Relaxed structures: Fm-3m TiN(100) on R-3m Ge4As2Te7(0001)

5 cells of TiN(100) on 3 of Ge4As2Te7(0001), with [001] along [1-210]; the film is strained by +1.7% and −2.1% in the plane and +0.3% along its normal. The learned potential PET-MAD placed the film on the substrate, for up to three pairs of terminations. DFT then relaxed up to 6 Å on each side of the interface, with the rest of the substrate held and the rest of the film rigid, and the same atoms of each slab alone.

The interface (6 As, 12 Ge, 30 N, 21 Te and 30 Ti atoms), relaxed in r2SCAN+rVV10:
99
Lattice="4.1423 0 0 -2.0711 10.762 0 0 0 48" pbc="T T F"
Te 0.001 0.001 6.897
Te 2.073 3.588 6.897
Te 0.001 7.175 6.897
As 0.001 2.392 8.434
As 2.072 5.979 8.434
As 0.001 9.566 8.434
Te 2.075 1.198 10.27
Te 0.004 4.785 10.27
Te 2.076 8.372 10.27
Ge 0 0 11.934
Ge 2.071 3.587 11.934
Ge 0 7.175 11.934
Te 0 2.392 13.73
Te 2.071 5.979 13.73
Te 0 9.566 13.73
Ge 2.071 1.196 15.443
Ge 0 4.783 15.443
Ge 2.071 8.37 15.443
Te 0 0 17.203
Te 2.071 3.587 17.203
Te 0 7.175 17.203
Ge 0 2.392 18.964
Ge 2.071 5.979 18.964
Ge 0 9.566 18.964
Te 2.071 1.196 20.677
Te 0 4.783 20.677
Te 2.071 8.37 20.677
Ge 0 0 22.472
Ge 2.071 3.587 22.472
Ge 0 7.175 22.472
Te 2.116 5.962 24.144
Te -0.006 2.388 24.207
Te -0.037 9.557 24.161
As -0.167 4.831 25.943
As 2.317 1.238 26.014
As 2.094 8.43 25.963
Te -0.109 7.207 27.516
Te 2.315 3.567 27.601
Te 2.026 10.66 27.572
N 3.386 1.309 30.478
N 1.294 3.444 30.493
Ti 3.375 3.448 30.526
N -0.746 5.59 30.477
Ti -0.727 7.737 30.507
N 1.351 7.752 30.457
N -0.726 9.906 30.46
Ti 1.337 9.915 30.514
Ti 1.319 1.3 30.568
Ti 1.326 5.597 30.564
N 1.323 1.292 32.565
Ti 3.393 1.294 32.59
N 3.389 3.449 32.566
Ti 1.315 3.45 32.598
Ti -0.744 5.604 32.588
N 1.327 5.606 32.562
N -0.736 7.753 32.553
Ti 1.336 7.766 32.577
Ti -0.737 9.891 32.578
N 1.333 9.905 32.554
Ti 1.327 1.297 34.668
N 3.398 1.297 34.721
N 1.326 3.45 34.726
Ti 3.396 3.45 34.671
N -0.743 5.604 34.721
Ti 1.327 5.602 34.667
Ti -0.741 7.756 34.663
N 1.33 7.754 34.717
N -0.742 9.907 34.717
Ti 1.33 9.905 34.661
N 1.329 1.298 36.804
Ti 3.399 1.298 36.834
Ti 1.328 3.451 36.834
N 3.4 3.45 36.804
Ti -0.743 5.603 36.834
N 1.329 5.602 36.804
N -0.742 7.755 36.804
Ti 1.328 7.756 36.834
Ti -0.743 9.908 36.834
N 1.329 9.907 36.804
Ti 1.327 1.297 38.917
N 3.4 1.297 38.937
N 1.329 3.449 38.937
Ti 3.398 3.449 38.917
N -0.743 5.601 38.937
Ti 1.327 5.602 38.917
Ti -0.744 7.754 38.917
N 1.329 7.754 38.937
N -0.743 9.906 38.937
Ti 1.327 9.906 38.917
Ti 3.4 1.296 40.921
Ti 1.329 3.448 40.921
Ti -0.742 5.6 40.921
Ti 1.329 7.753 40.921
Ti -0.742 9.905 40.921
N 1.33 1.299 41.108
N 3.401 3.452 41.108
N 1.33 5.604 41.108
N -0.741 7.756 41.108
N 1.33 9.909 41.108

The strained slab of Fm-3m TiN(100) alone (30 N and 30 Ti atoms), relaxed in r2SCAN+rVV10:
60
Lattice="4.1423 0 0 -2.0711 10.762 0 0 0 24" pbc="T T F"
N 3.41 1.312 6.654
N 1.339 3.464 6.654
N -0.732 5.617 6.654
N 1.339 7.769 6.654
N -0.732 9.921 6.654
Ti 1.339 1.312 6.823
Ti 3.41 3.464 6.823
Ti 1.339 5.617 6.823
Ti -0.732 7.769 6.823
Ti 1.339 9.921 6.823
N 1.339 1.312 8.807
Ti 3.41 1.312 8.836
Ti 1.339 3.465 8.837
N 3.41 3.464 8.807
Ti -0.732 5.617 8.836
N 1.339 5.617 8.807
N -0.732 7.769 8.807
Ti 1.339 7.77 8.837
Ti -0.733 9.921 8.836
N 1.339 9.922 8.807
Ti 1.339 1.312 10.9
Ti 3.41 3.464 10.901
Ti 1.339 5.616 10.901
Ti -0.732 7.769 10.901
Ti 1.339 9.921 10.901
N 3.41 1.312 10.963
N 1.339 3.465 10.963
N -0.732 5.617 10.962
N 1.339 7.769 10.963
N -0.732 9.922 10.963
N 1.34 1.312 13.045
N 3.411 3.465 13.045
N 1.34 5.617 13.045
N -0.731 7.769 13.045
N 1.34 9.922 13.045
Ti 3.41 1.313 13.075
Ti 1.339 3.465 13.075
Ti -0.732 5.618 13.075
Ti 1.339 7.77 13.075
Ti -0.732 9.923 13.075
Ti 1.338 1.311 15.158
N 3.41 1.311 15.178
N 1.339 3.464 15.178
Ti 3.409 3.464 15.158
N -0.732 5.616 15.178
Ti 1.338 5.616 15.158
Ti -0.733 7.769 15.158
N 1.339 7.768 15.178
N -0.732 9.921 15.178
Ti 1.338 9.921 15.158
Ti 3.411 1.31 17.161
Ti 1.34 3.463 17.161
Ti -0.731 5.615 17.161
Ti 1.34 7.767 17.161
Ti -0.731 9.92 17.161
N 1.341 1.314 17.348
N 3.412 3.466 17.348
N 1.341 5.619 17.348
N -0.731 7.771 17.348
N 1.341 9.923 17.348
